Relaxed structures from a DFT study of bis(1-dimethylamino-2-propoxo)nickel adsorbed on bare Cu(111)

They can include metastable forms and reference structures, such as a clean host or a free molecule. Learned potentials proposed many of the starting structures, and made any amorphous part.

A slab (C10Cu108H24N2NiO2), relaxed in r2SCAN+rVV10 with the first 54 atoms held:
147
Lattice="13.0813 0 0 -6.5407 11.3288 0 0 0 30" pbc="T T F"
Cu 2.907 0 5
Cu 7.267 0 5
Cu 11.628 0 5
Cu 0.727 1.259 5
Cu 5.087 1.259 5
Cu 9.448 1.259 5
Cu -1.454 2.518 5
Cu 2.907 2.518 5
Cu 7.267 2.518 5
Cu 0.727 3.776 5
Cu 5.087 3.776 5
Cu 9.448 3.776 5
Cu -1.454 5.035 5
Cu 2.907 5.035 5
Cu 7.267 5.035 5
Cu -3.634 6.294 5
Cu 0.727 6.294 5
Cu 5.087 6.294 5
Cu -1.454 7.553 5
Cu 2.907 7.553 5
Cu 7.267 7.553 5
Cu -3.634 8.811 5
Cu 0.727 8.811 5
Cu 5.087 8.811 5
Cu -5.814 10.07 5
Cu -1.454 10.07 5
Cu 2.907 10.07 5
Cu 1.454 0 7.056
Cu 5.814 0 7.056
Cu 10.174 0 7.056
Cu -0.727 1.259 7.056
Cu 3.634 1.259 7.056
Cu 7.994 1.259 7.056
Cu 1.454 2.518 7.056
Cu 5.814 2.518 7.056
Cu 10.174 2.518 7.056
Cu -0.727 3.776 7.056
Cu 3.634 3.776 7.056
Cu 7.994 3.776 7.056
Cu -2.907 5.035 7.056
Cu 1.454 5.035 7.056
Cu 5.814 5.035 7.056
Cu -0.727 6.294 7.056
Cu 3.634 6.294 7.056
Cu 7.994 6.294 7.056
Cu -2.907 7.553 7.056
Cu 1.454 7.553 7.056
Cu 5.814 7.553 7.056
Cu -5.087 8.811 7.056
Cu -0.727 8.811 7.056
Cu 3.634 8.811 7.056
Cu -2.907 10.07 7.056
Cu 1.454 10.07 7.056
Cu 5.814 10.07 7.056
Cu 2.17 1.245 9.088
Cu 6.535 1.243 9.096
Cu 10.89 1.248 9.092
Cu -0.013 2.511 9.085
Cu 4.354 2.502 9.095
Cu 8.716 2.502 9.091
Cu -2.175 3.787 9.129
Cu 2.169 3.762 9.081
Cu 6.532 3.754 9.09
Cu 4.36 5.022 9.083
Cu 8.716 5.024 9.089
Cu -2.179 6.27 9.113
Cu 2.147 6.282 9.13
Cu 6.543 6.28 9.085
Cu 0.004 7.527 9.136
Cu 4.356 7.535 9.084
Cu -4.361 7.563 9.11
Cu -2.194 8.795 9.124
Cu 2.177 8.803 9.086
Cu 6.531 8.8 9.089
Cu -4.354 10.037 9.132
Cu -0.01 10.053 9.094
Cu 4.352 10.058 9.097
Cu -2.186 11.314 9.097
Cu 2.171 11.314 9.097
Cu 6.533 11.318 9.089
Cu -0.015 5.048 9.183
Cu 2.902 0.01 11.112
Cu 0.714 1.236 11.123
Cu 5.083 1.248 11.14
Cu 9.435 1.236 11.137
Cu 2.905 2.495 11.136
Cu 7.251 2.493 11.141
Cu 11.621 2.475 11.12
Cu 0.74 3.724 11.11
Cu 9.403 3.731 11.12
Cu 5.084 3.752 11.139
Cu 2.925 4.99 11.084
Cu 7.237 5.008 11.118
Cu 5.079 6.271 11.12
Cu 9.386 6.271 11.088
Cu -1.437 7.536 11.132
Cu 7.22 7.534 11.119
Cu 2.926 7.563 11.097
Cu 0.736 8.821 11.121
Cu 5.075 8.8 11.139
Cu -1.437 10.079 11.131
Cu 2.901 10.06 11.144
Cu 7.231 10.058 11.114
Cu 0.724 11.32 11.148
Cu 5.071 11.311 11.139
Cu -1.466 5 11.257
Cu -3.665 8.808 11.274
Cu 0.765 6.293 11.369
O -1.866 5.192 13.175
Ni -2.639 6.898 13.156
O -3.141 8.687 13.194
H 0.776 4.126 13.427
H 2.89 5.324 13.495
H 2.876 7.1 13.543
H -5.423 10.258 13.502
H 7.695 5.552 13.611
N 0.968 6.196 13.617
H -1.185 2.709 13.827
H 7.595 7.769 13.816
C 2.405 6.198 13.941
H -3.923 11.122 13.881
H -0.694 7.44 14.033
H 0.865 8.259 13.95
C 0.423 4.914 14.111
C -4.604 10.342 14.228
C -1.087 4.809 14.29
C 0.367 7.351 14.295
C -3.87 9.027 14.367
H 8.811 4.557 14.55
C 8.202 5.459 14.573
C -1.421 3.372 14.666
C 8.277 7.876 14.668
N 9.064 6.629 14.786
H 10.596 3.268 14.88
H 2.55 6.165 15.031
H 0.863 4.7 15.099
H -1.351 5.468 15.127
H -3.138 9.132 15.184
H -5.029 10.651 15.186
H 7.449 5.377 15.37
H 0.477 7.268 15.388
H -0.852 3.042 15.539
H 7.68 8.042 15.576
C -3.422 6.543 16.127
H -2.959 5.567 16.257
H -2.666 7.316 16.263
H 8.886 6.661 16.899

A slab (C10Cu108H24N2NiO2), relaxed in r2SCAN+rVV10 with the first 54 atoms held:
147
Lattice="13.0813 0 0 -6.5407 11.3288 0 0 0 30" pbc="T T F"
Cu 2.907 0 5
Cu 7.267 0 5
Cu 11.628 0 5
Cu 0.727 1.259 5
Cu 5.087 1.259 5
Cu 9.448 1.259 5
Cu -1.454 2.518 5
Cu 2.907 2.518 5
Cu 7.267 2.518 5
Cu 0.727 3.776 5
Cu 5.087 3.776 5
Cu 9.448 3.776 5
Cu -1.454 5.035 5
Cu 2.907 5.035 5
Cu 7.267 5.035 5
Cu -3.634 6.294 5
Cu 0.727 6.294 5
Cu 5.087 6.294 5
Cu -1.454 7.553 5
Cu 2.907 7.553 5
Cu 7.267 7.553 5
Cu -3.634 8.811 5
Cu 0.727 8.811 5
Cu 5.087 8.811 5
Cu -5.814 10.07 5
Cu -1.454 10.07 5
Cu 2.907 10.07 5
Cu 1.454 0 7.056
Cu 5.814 0 7.056
Cu 10.174 0 7.056
Cu -0.727 1.259 7.056
Cu 3.634 1.259 7.056
Cu 7.994 1.259 7.056
Cu 1.454 2.518 7.056
Cu 5.814 2.518 7.056
Cu 10.174 2.518 7.056
Cu -0.727 3.776 7.056
Cu 3.634 3.776 7.056
Cu 7.994 3.776 7.056
Cu -2.907 5.035 7.056
Cu 1.454 5.035 7.056
Cu 5.814 5.035 7.056
Cu -0.727 6.294 7.056
Cu 3.634 6.294 7.056
Cu 7.994 6.294 7.056
Cu -2.907 7.553 7.056
Cu 1.454 7.553 7.056
Cu 5.814 7.553 7.056
Cu -5.087 8.811 7.056
Cu -0.727 8.811 7.056
Cu 3.634 8.811 7.056
Cu -2.907 10.07 7.056
Cu 1.454 10.07 7.056
Cu 5.814 10.07 7.056
Cu 8.724 0.003 9.131
Cu 2.176 1.249 9.092
Cu 6.538 1.238 9.094
Cu 10.87 1.243 9.137
Cu -0.009 2.504 9.092
Cu 4.351 2.513 9.088
Cu 8.726 2.48 9.145
Cu 2.17 3.765 9.096
Cu 6.535 3.762 9.091
Cu 10.891 3.765 9.092
Cu -0.01 5.027 9.094
Cu 4.351 5.024 9.092
Cu 8.711 5.016 9.095
Cu -2.186 6.278 9.088
Cu 2.169 6.279 9.093
Cu 6.534 6.281 9.096
Cu 4.349 7.539 9.085
Cu 8.715 7.535 9.094
Cu 0.011 7.567 9.147
Cu -2.187 8.792 9.088
Cu 2.154 8.803 9.132
Cu 6.541 8.798 9.088
Cu 0.006 10.048 9.132
Cu -4.364 10.057 9.091
Cu 4.342 10.056 9.093
Cu -2.186 11.316 9.081
Cu 6.538 11.317 9.085
Cu 7.249 0.007 11.148
Cu 0.726 1.247 11.127
Cu 5.056 1.249 11.088
Cu -1.452 2.519 11.113
Cu 2.894 2.503 11.136
Cu 7.237 2.526 11.12
Cu 0.719 3.759 11.137
Cu 5.068 3.766 11.128
Cu 9.439 3.774 11.137
Cu -1.463 5.02 11.131
Cu 2.897 5.01 11.138
Cu 7.256 5.021 11.137
Cu 0.721 6.26 11.136
Cu 5.083 6.267 11.13
Cu 9.433 6.272 11.136
Cu -1.481 7.521 11.113
Cu 2.91 7.506 11.112
Cu 7.258 7.529 11.136
Cu -3.657 8.784 11.13
Cu 5.094 8.78 11.089
Cu 2.911 10.039 11.147
Cu 7.271 10.045 11.132
Cu -1.512 10.058 11.091
Cu -3.658 11.316 11.133
Cu 5.124 11.299 11.097
Cu 9.432 1.244 11.346
Cu 0.721 8.794 11.342
H 11.444 0.202 13.246
H -1.276 9.853 13.249
H 5.408 0.69 13.272
O 9.474 0.864 13.334
O 0.698 9.203 13.323
H 4.75 9.365 13.271
Ni 1.815 10.699 13.27
H 11.403 2.663 13.552
H -1.22 7.392 13.555
H 6.479 2.034 13.706
H 3.674 8.027 13.711
C 10.727 0.661 13.967
C -0.552 9.398 13.964
C 5.925 1.18 14.101
C 4.236 8.877 14.103
C 11.3 1.991 14.411
C -1.115 8.065 14.413
N 6.85 0.247 14.748
H 5.166 1.54 14.813
H 4.997 8.512 14.81
N 3.32 9.815 14.755
H -0.792 1.865 14.857
H -2.102 8.186 14.865
H 10.634 2.47 15.133
H -0.442 7.59 15.132
C -0.393 10.347 15.144
C 4.031 11.041 15.147
H 8.036 1.77 15.541
H 2.135 8.297 15.559
H -1.379 10.579 15.577
H 5.019 10.805 15.572
H 9.988 0.214 15.92
C 7.412 0.951 15.9
C 2.763 9.116 15.912
H 0.198 9.848 15.913
H 8.019 0.278 16.502
H 6.617 1.359 16.54
H 3.561 8.705 16.548
H 2.163 9.79 16.517

A slab (C10Cu108H24N2NiO2), relaxed in r2SCAN+rVV10 with the first 54 atoms held:
147
Lattice="13.0813 0 0 -6.5407 11.3288 0 0 0 30" pbc="T T F"
Cu 2.907 0 5
Cu 7.267 0 5
Cu 11.628 0 5
Cu 0.727 1.259 5
Cu 5.087 1.259 5
Cu 9.448 1.259 5
Cu -1.454 2.518 5
Cu 2.907 2.518 5
Cu 7.267 2.518 5
Cu 0.727 3.776 5
Cu 5.087 3.776 5
Cu 9.448 3.776 5
Cu -1.454 5.035 5
Cu 2.907 5.035 5
Cu 7.267 5.035 5
Cu -3.634 6.294 5
Cu 0.727 6.294 5
Cu 5.087 6.294 5
Cu -1.454 7.553 5
Cu 2.907 7.553 5
Cu 7.267 7.553 5
Cu -3.634 8.811 5
Cu 0.727 8.811 5
Cu 5.087 8.811 5
Cu -5.814 10.07 5
Cu -1.454 10.07 5
Cu 2.907 10.07 5
Cu 1.454 0 7.056
Cu 5.814 0 7.056
Cu 10.174 0 7.056
Cu -0.727 1.259 7.056
Cu 3.634 1.259 7.056
Cu 7.994 1.259 7.056
Cu 1.454 2.518 7.056
Cu 5.814 2.518 7.056
Cu 10.174 2.518 7.056
Cu -0.727 3.776 7.056
Cu 3.634 3.776 7.056
Cu 7.994 3.776 7.056
Cu -2.907 5.035 7.056
Cu 1.454 5.035 7.056
Cu 5.814 5.035 7.056
Cu -0.727 6.294 7.056
Cu 3.634 6.294 7.056
Cu 7.994 6.294 7.056
Cu -2.907 7.553 7.056
Cu 1.454 7.553 7.056
Cu 5.814 7.553 7.056
Cu -5.087 8.811 7.056
Cu -0.727 8.811 7.056
Cu 3.634 8.811 7.056
Cu -2.907 10.07 7.056
Cu 1.454 10.07 7.056
Cu 5.814 10.07 7.056
Cu 2.183 1.246 9.085
Cu 6.548 1.23 9.133
Cu 10.911 1.241 9.103
Cu -0.02 2.492 9.118
Cu 4.364 2.504 9.092
Cu 8.7 2.527 9.058
Cu 10.901 3.737 9.133
Cu 2.172 3.76 9.084
Cu 6.528 3.773 9.091
Cu -0.013 5.014 9.079
Cu 4.354 5.022 9.089
Cu 8.709 5.035 9.089
Cu -2.193 6.271 9.092
Cu 2.18 6.302 9.128
Cu 6.533 6.288 9.09
Cu -0.015 7.533 9.074
Cu 4.332 7.541 9.132
Cu 8.718 7.543 9.099
Cu -2.184 8.798 9.094
Cu 6.535 8.796 9.088
Cu -4.358 10.057 9.092
Cu 0.001 10.07 9.107
Cu 4.344 10.063 9.132
Cu -2.183 11.319 9.094
Cu 2.163 11.298 9.097
Cu 6.525 11.305 9.112
Cu 2.194 8.798 9.153
Cu 9.383 1.333 11.002
Cu 0.77 1.224 11.097
Cu 5.073 1.243 11.148
Cu 2.91 2.497 11.125
Cu 7.229 2.53 11.128
Cu 0.727 3.767 11.107
Cu 5.074 3.759 11.14
Cu 9.415 3.8 11.12
Cu -1.471 5.022 11.145
Cu 2.904 5 11.103
Cu 7.251 5.027 11.141
Cu 0.689 6.255 11.096
Cu 5.09 6.26 11.121
Cu 9.435 6.281 11.144
Cu -1.481 7.524 11.13
Cu 7.268 7.526 11.138
Cu -3.638 8.786 11.142
Cu 0.666 8.758 11.068
Cu 5.121 8.774 11.124
Cu -5.786 10.028 11.128
Cu -1.484 10.049 11.128
Cu -3.629 11.305 11.14
Cu 11.613 2.521 11.236
Cu 2.94 10.065 11.207
Cu 0.697 11.312 11.238
Cu 5.109 11.259 11.201
Cu 2.901 7.541 11.321
O 11.631 1.288 12.942
O 1.928 10.616 12.969
Ni 9.976 0.422 13.067
H 0.702 8.081 13.323
H 1.709 5.848 13.609
N 2.743 7.686 13.572
H 8.61 3.115 13.669
H 0.175 3.356 13.681
H 3.475 5.71 13.655
H 1.059 1.824 13.756
H 4.106 9.279 13.841
H -0.584 10.075 13.824
H 4.809 7.661 13.895
C 2.622 6.287 14.018
C 1.511 8.384 14.007
H 10.775 3.343 14.131
C 1.54 9.902 14.143
C 0.279 2.419 14.239
C 3.945 8.257 14.193
C 12.051 1.665 14.256
H 7.593 1.964 14.538
C 8.501 2.562 14.604
C 0.156 10.357 14.581
H 6.662 0.113 14.68
H 12.176 0.745 14.849
N 9.665 1.683 14.792
C 10.91 2.492 14.806
H 2.268 10.139 14.927
H 1.234 8.013 15.007
H 2.586 6.238 15.117
H 0.601 2.649 15.258
H 3.864 8.249 15.292
H 8.409 3.274 15.436
H -0.133 9.907 15.534
H 11.106 2.873 15.817
H 8.59 0.435 16.099
C 9.533 0.976 16.073
H 10.355 0.27 16.2
H 9.546 1.687 16.909

A slab (C10Cu108H24N2NiO2), relaxed in r2SCAN+rVV10 with the first 54 atoms held:
147
Lattice="13.0813 0 0 -6.5407 11.3288 0 0 0 30" pbc="T T F"
Cu 2.907 0 5
Cu 7.267 0 5
Cu 11.628 0 5
Cu 0.727 1.259 5
Cu 5.087 1.259 5
Cu 9.448 1.259 5
Cu -1.454 2.518 5
Cu 2.907 2.518 5
Cu 7.267 2.518 5
Cu 0.727 3.776 5
Cu 5.087 3.776 5
Cu 9.448 3.776 5
Cu -1.454 5.035 5
Cu 2.907 5.035 5
Cu 7.267 5.035 5
Cu -3.634 6.294 5
Cu 0.727 6.294 5
Cu 5.087 6.294 5
Cu -1.454 7.553 5
Cu 2.907 7.553 5
Cu 7.267 7.553 5
Cu -3.634 8.811 5
Cu 0.727 8.811 5
Cu 5.087 8.811 5
Cu -5.814 10.07 5
Cu -1.454 10.07 5
Cu 2.907 10.07 5
Cu 1.454 0 7.056
Cu 5.814 0 7.056
Cu 10.174 0 7.056
Cu -0.727 1.259 7.056
Cu 3.634 1.259 7.056
Cu 7.994 1.259 7.056
Cu 1.454 2.518 7.056
Cu 5.814 2.518 7.056
Cu 10.174 2.518 7.056
Cu -0.727 3.776 7.056
Cu 3.634 3.776 7.056
Cu 7.994 3.776 7.056
Cu -2.907 5.035 7.056
Cu 1.454 5.035 7.056
Cu 5.814 5.035 7.056
Cu -0.727 6.294 7.056
Cu 3.634 6.294 7.056
Cu 7.994 6.294 7.056
Cu -2.907 7.553 7.056
Cu 1.454 7.553 7.056
Cu 5.814 7.553 7.056
Cu -5.087 8.811 7.056
Cu -0.727 8.811 7.056
Cu 3.634 8.811 7.056
Cu -2.907 10.07 7.056
Cu 1.454 10.07 7.056
Cu 5.814 10.07 7.056
Cu 2.171 1.241 9.104
Cu 6.534 1.245 9.102
Cu 10.891 1.24 9.093
Cu -0.004 2.499 9.099
Cu 4.355 2.503 9.099
Cu 8.713 2.503 9.098
Cu 2.173 3.76 9.095
Cu 6.538 3.762 9.098
Cu 10.893 3.766 9.094
Cu -0.006 5.024 9.107
Cu 4.357 5.022 9.093
Cu 8.713 5.025 9.098
Cu -2.189 6.284 9.101
Cu 2.168 6.284 9.1
Cu 6.536 6.281 9.099
Cu -0.009 7.539 9.107
Cu 4.353 7.539 9.099
Cu 8.712 7.54 9.102
Cu -2.188 8.8 9.102
Cu 2.171 8.8 9.1
Cu 6.531 8.797 9.101
Cu -4.369 10.056 9.103
Cu -0.008 10.057 9.102
Cu 4.351 10.052 9.099
Cu -2.187 11.316 9.101
Cu 2.17 11.312 9.099
Cu 6.534 11.316 9.105
Cu 5.077 1.238 11.143
Cu 9.431 1.235 11.132
Cu 2.9 2.493 11.133
Cu 7.257 2.496 11.143
Cu 11.612 2.495 11.102
Cu 0.716 3.755 11.134
Cu 5.083 3.754 11.13
Cu 9.429 3.758 11.13
Cu -1.469 5.019 11.135
Cu 2.9 5.016 11.103
Cu 7.255 5.016 11.142
Cu 5.08 6.276 11.133
Cu 9.434 6.274 11.143
Cu -1.47 7.536 11.143
Cu 2.897 7.539 11.136
Cu 7.255 7.532 11.144
Cu -3.647 8.79 11.143
Cu 0.717 8.794 11.144
Cu 5.075 8.79 11.146
Cu -1.463 10.05 11.143
Cu 7.254 10.046 11.143
Cu 2.895 10.05 11.146
Cu -3.641 11.304 11.143
Cu 0.715 11.308 11.144
Cu 5.072 11.301 11.134
Cu 0.718 1.232 11.161
Cu 0.713 6.278 11.163
H -1.165 2.38 13.282
H 2.572 5.084 13.288
H 0.879 1.319 13.511
H 0.541 6.143 13.53
H -2.009 3.704 14.117
H 3.421 3.751 14.105
H 2.864 0.029 14.187
C 11.38 2.663 14.193
C 3.114 4.792 14.193
H -1.445 7.424 14.217
H 10.51 2.004 14.302
H 3.984 5.45 14.305
H -5.147 10.385 14.316
H 0.025 8.396 14.357
C 1.107 1.183 14.605
C 0.312 6.267 14.624
C -4.614 11.243 14.736
C -0.508 7.534 14.767
H 12.151 0.41 14.959
H 2.348 7.037 14.992
O 1.805 2.288 15.093
O -0.387 5.157 15.1
Ni 0.709 3.722 15.203
N -0.787 2.509 15.337
N 2.205 4.934 15.344
C -0.207 1.129 15.362
C 1.624 6.313 15.384
H -0.743 7.719 15.818
H -4.38 11.047 15.785
H 0.01 0.877 16.403
H 1.405 6.551 16.428
H 3.33 3.606 16.503
H -1.906 3.825 16.515
C -1.527 2.808 16.578
C 2.951 4.623 16.578
H 10.724 2.103 16.698
H 3.782 5.327 16.7
H -0.852 2.722 17.429
H 2.28 4.7 17.433

A slab (C10Cu108H24N2NiO2, net moment 0.9 μB), relaxed in r2SCAN+rVV10 with the first 54 atoms held:
147
Lattice="13.0813 0 0 -6.5407 11.3288 0 0 0 30" pbc="T T F"
Cu 2.907 0 5
Cu 7.267 0 5
Cu 11.628 0 5
Cu 0.727 1.259 5
Cu 5.087 1.259 5
Cu 9.448 1.259 5
Cu -1.454 2.518 5
Cu 2.907 2.518 5
Cu 7.267 2.518 5
Cu 0.727 3.776 5
Cu 5.087 3.776 5
Cu 9.448 3.776 5
Cu -1.454 5.035 5
Cu 2.907 5.035 5
Cu 7.267 5.035 5
Cu -3.634 6.294 5
Cu 0.727 6.294 5
Cu 5.087 6.294 5
Cu -1.454 7.553 5
Cu 2.907 7.553 5
Cu 7.267 7.553 5
Cu -3.634 8.811 5
Cu 0.727 8.811 5
Cu 5.087 8.811 5
Cu -5.814 10.07 5
Cu -1.454 10.07 5
Cu 2.907 10.07 5
Cu 1.454 0 7.056
Cu 5.814 0 7.056
Cu 10.174 0 7.056
Cu -0.727 1.259 7.056
Cu 3.634 1.259 7.056
Cu 7.994 1.259 7.056
Cu 1.454 2.518 7.056
Cu 5.814 2.518 7.056
Cu 10.174 2.518 7.056
Cu -0.727 3.776 7.056
Cu 3.634 3.776 7.056
Cu 7.994 3.776 7.056
Cu -2.907 5.035 7.056
Cu 1.454 5.035 7.056
Cu 5.814 5.035 7.056
Cu -0.727 6.294 7.056
Cu 3.634 6.294 7.056
Cu 7.994 6.294 7.056
Cu -2.907 7.553 7.056
Cu 1.454 7.553 7.056
Cu 5.814 7.553 7.056
Cu -5.087 8.811 7.056
Cu -0.727 8.811 7.056
Cu 3.634 8.811 7.056
Cu -2.907 10.07 7.056
Cu 1.454 10.07 7.056
Cu 5.814 10.07 7.056
Cu 2.17 1.243 9.089
Cu 6.534 1.242 9.095
Cu 10.889 1.248 9.092
Cu -0.014 2.51 9.085
Cu 4.354 2.502 9.094
Cu 8.716 2.501 9.091
Cu -2.175 3.785 9.13
Cu 2.169 3.76 9.081
Cu 6.532 3.753 9.09
Cu 4.36 5.021 9.082
Cu 8.714 5.021 9.085
Cu -2.181 6.269 9.112
Cu 2.148 6.279 9.129
Cu 6.543 6.28 9.084
Cu 0.006 7.524 9.132
Cu 4.355 7.535 9.083
Cu -4.36 7.565 9.113
Cu -2.2 8.797 9.125
Cu 2.175 8.803 9.087
Cu 6.53 8.8 9.089
Cu -4.356 10.038 9.134
Cu -0.011 10.053 9.092
Cu 4.351 10.058 9.095
Cu -2.186 11.314 9.097
Cu 2.17 11.313 9.096
Cu 6.532 11.317 9.089
Cu -0.015 5.047 9.184
Cu 2.903 0.007 11.115
Cu 0.714 1.233 11.122
Cu 5.083 1.245 11.14
Cu 9.433 1.234 11.137
Cu 2.905 2.492 11.136
Cu 7.251 2.49 11.139
Cu 11.62 2.471 11.122
Cu 0.74 3.72 11.111
Cu 5.083 3.749 11.137
Cu 9.404 3.731 11.12
Cu 2.925 4.988 11.083
Cu 7.235 5.004 11.115
Cu 5.077 6.27 11.116
Cu 9.381 6.265 11.081
Cu -1.442 7.538 11.109
Cu 7.22 7.533 11.117
Cu 2.924 7.561 11.096
Cu 0.732 8.816 11.122
Cu 5.073 8.797 11.136
Cu -1.44 10.074 11.132
Cu 2.898 10.058 11.142
Cu 7.23 10.056 11.113
Cu 0.723 11.316 11.146
Cu 5.068 11.308 11.137
Cu -1.466 4.994 11.26
Cu -3.663 8.802 11.297
Cu 0.763 6.29 11.368
O -1.828 5.234 13.185
Ni -2.736 6.89 13.195
O -3.204 8.725 13.243
H 0.779 4.116 13.433
H 2.901 5.313 13.495
H 2.888 7.089 13.536
H -5.519 10.281 13.457
H 7.478 5.595 13.555
N 0.98 6.186 13.62
H -1.201 2.721 13.821
H 7.462 7.816 13.755
C 2.417 6.189 13.939
H 0.88 8.25 13.946
H -4.042 11.148 13.918
H -0.68 7.434 14.041
C 0.436 4.904 14.12
C -4.734 10.358 14.221
C -1.074 4.816 14.302
C 0.381 7.345 14.296
H 8.612 4.564 14.437
C -3.998 9.046 14.374
C 8.014 5.474 14.499
C 8.132 7.89 14.621
C -1.44 3.383 14.661
N 8.897 6.629 14.711
H 10.571 3.301 14.853
H 2.566 6.16 15.029
H 0.881 4.688 15.106
H -1.329 5.469 15.148
H -3.312 9.143 15.232
H -5.207 10.651 15.162
H 7.285 5.383 15.316
H 0.495 7.267 15.388
H -0.895 3.035 15.542
H 7.521 8.037 15.524
C -3.562 6.508 16.037
H -3.104 5.525 16.13
H -2.796 7.272 16.174
H 8.765 6.615 16.828

The free adsorbate (C10H24N2NiO2), relaxed in r2SCAN+rVV10:
39
C10H24N2NiO2
Ni -0.009 -0.011 -0.053
O 0.019 1.787 -0.403
C -1.154 2.422 -0.001
C -1.345 3.726 -0.76
C -2.298 1.455 -0.256
N -1.895 0.123 0.272
C -2.098 0.044 1.732
C -2.666 -0.951 -0.375
H -1.13 2.663 1.082
H -1.4 3.525 -1.832
H -2.253 4.248 -0.447
H -0.492 4.38 -0.58
H -2.417 1.347 -1.337
H -3.258 1.761 0.182
H -3.166 0.135 1.969
H -1.552 0.847 2.222
H -1.718 -0.915 2.075
H -2.5 -0.909 -1.45
H -2.309 -1.906 0
H -3.735 -0.826 -0.163
O -0.034 -1.804 0.318
C 1.245 -2.318 0.525
C 1.264 -3.82 0.285
C 2.18 -1.59 -0.426
N 1.885 -0.134 -0.329
C 2.334 0.571 -1.541
C 2.544 0.467 0.846
H 1.587 -2.138 1.564
H 0.559 -4.306 0.96
H 2.256 -4.245 0.458
H 0.957 -4.036 -0.74
H 3.248 -1.772 -0.242
H 1.936 -1.898 -1.446
H 2.057 1.619 -1.452
H 3.42 0.465 -1.656
H 1.832 0.145 -2.407
H 2.233 1.507 0.913
H 2.238 -0.061 1.748
H 3.635 0.403 0.741

A slab (C10Cu108H24N2NiO2), relaxed in rev-vdW-DF2 with the first 54 atoms held:
147
Lattice="13.2553 0 0 -6.6277 11.4794 0 0 0 30.399" pbc="T T F"
Cu 2.946 0 5.066
Cu 7.364 0 5.066
Cu 11.783 0 5.066
Cu 0.737 1.276 5.066
Cu 5.155 1.276 5.066
Cu 9.574 1.276 5.066
Cu -1.473 2.551 5.066
Cu 2.946 2.551 5.066
Cu 7.364 2.551 5.066
Cu 0.737 3.826 5.066
Cu 5.155 3.826 5.066
Cu 9.574 3.826 5.066
Cu -1.473 5.102 5.066
Cu 2.946 5.102 5.066
Cu 7.364 5.102 5.066
Cu -3.682 6.378 5.066
Cu 0.737 6.378 5.066
Cu 5.155 6.378 5.066
Cu -1.473 7.654 5.066
Cu 2.946 7.654 5.066
Cu 7.364 7.654 5.066
Cu -3.682 8.928 5.066
Cu 0.737 8.928 5.066
Cu 5.155 8.928 5.066
Cu -5.891 10.204 5.066
Cu -1.473 10.204 5.066
Cu 2.946 10.204 5.066
Cu 1.473 0 7.15
Cu 5.891 0 7.15
Cu 10.309 0 7.15
Cu -0.737 1.276 7.15
Cu 3.682 1.276 7.15
Cu 8.1 1.276 7.15
Cu 1.473 2.551 7.15
Cu 5.891 2.551 7.15
Cu 10.309 2.551 7.15
Cu -0.737 3.826 7.15
Cu 3.682 3.826 7.15
Cu 8.1 3.826 7.15
Cu -2.946 5.102 7.15
Cu 1.473 5.102 7.15
Cu 5.891 5.102 7.15
Cu -0.737 6.378 7.15
Cu 3.682 6.378 7.15
Cu 8.1 6.378 7.15
Cu -2.946 7.654 7.15
Cu 1.473 7.654 7.15
Cu 5.891 7.654 7.15
Cu -5.155 8.928 7.15
Cu -0.737 8.928 7.15
Cu 3.682 8.928 7.15
Cu -2.946 10.204 7.15
Cu 1.473 10.204 7.15
Cu 5.891 10.204 7.15
Cu 2.196 1.256 9.206
Cu 6.619 1.254 9.216
Cu 11.031 1.26 9.209
Cu -0.016 2.539 9.201
Cu 4.409 2.531 9.214
Cu 8.828 2.53 9.209
Cu -2.206 3.834 9.248
Cu 2.195 3.807 9.197
Cu 6.616 3.799 9.209
Cu 4.415 5.085 9.201
Cu 8.829 5.088 9.207
Cu -2.211 6.35 9.236
Cu 2.169 6.36 9.248
Cu 6.626 6.359 9.203
Cu 4.41 7.631 9.202
Cu -4.421 7.66 9.231
Cu -2.227 8.905 9.248
Cu 2.201 8.915 9.205
Cu 6.614 8.912 9.207
Cu -0.013 10.181 9.212
Cu 4.407 10.187 9.215
Cu -2.217 11.459 9.215
Cu 2.196 11.459 9.216
Cu 6.617 11.464 9.207
Cu -0.019 5.113 9.304
Cu -0.003 7.621 9.26
Cu -4.414 10.164 9.25
Cu 2.958 5.049 11.227
Cu 9.502 6.347 11.236
Cu 2.958 7.654 11.243
Cu 2.936 0.002 11.256
Cu 0.72 1.243 11.272
Cu 9.556 1.245 11.286
Cu 5.145 1.257 11.29
Cu 2.938 2.52 11.285
Cu 7.343 2.519 11.29
Cu 11.771 2.498 11.265
Cu 0.746 3.764 11.253
Cu 5.146 3.795 11.288
Cu 9.524 3.774 11.263
Cu 7.327 5.067 11.264
Cu 5.139 6.347 11.27
Cu -1.462 7.63 11.289
Cu 7.308 7.627 11.265
Cu 0.74 8.928 11.271
Cu 5.136 8.908 11.289
Cu -1.46 10.206 11.278
Cu 2.934 10.185 11.293
Cu 7.321 10.184 11.257
Cu 0.73 11.462 11.297
Cu 5.133 11.453 11.287
Cu -1.484 5.052 11.404
Cu -3.725 8.92 11.431
Cu 0.772 6.367 11.534
O -1.888 5.286 13.332
Ni -2.691 6.995 13.322
O -3.21 8.793 13.374
H 0.749 4.184 13.607
H 2.884 5.357 13.687
H -5.505 10.374 13.68
H 7.781 5.628 13.781
N 0.966 6.258 13.82
H 2.893 7.143 13.754
H -1.234 2.773 13.988
H 7.677 7.862 13.987
C 2.406 6.238 14.145
H -3.998 11.238 14.092
H -0.694 7.523 14.224
H 0.886 8.332 14.155
C 0.396 4.975 14.298
C -4.688 10.446 14.42
C -1.123 4.885 14.46
C 0.371 7.422 14.496
C -3.953 9.125 14.55
C -1.482 3.445 14.828
H 8.881 4.63 14.761
C 8.274 5.544 14.761
C 8.362 7.969 14.847
H 10.697 3.352 15.022
N 9.141 6.715 14.976
H 2.552 6.19 15.244
H 0.826 4.746 15.299
H -1.394 5.545 15.304
H -3.218 9.226 15.377
H -5.126 10.743 15.387
H 7.499 5.473 15.55
H 0.472 7.338 15.598
H -0.931 3.106 15.719
H 7.755 8.145 15.759
C -3.515 6.63 16.319
H -3.024 5.658 16.443
H -2.774 7.427 16.465
H 8.959 6.724 17.1
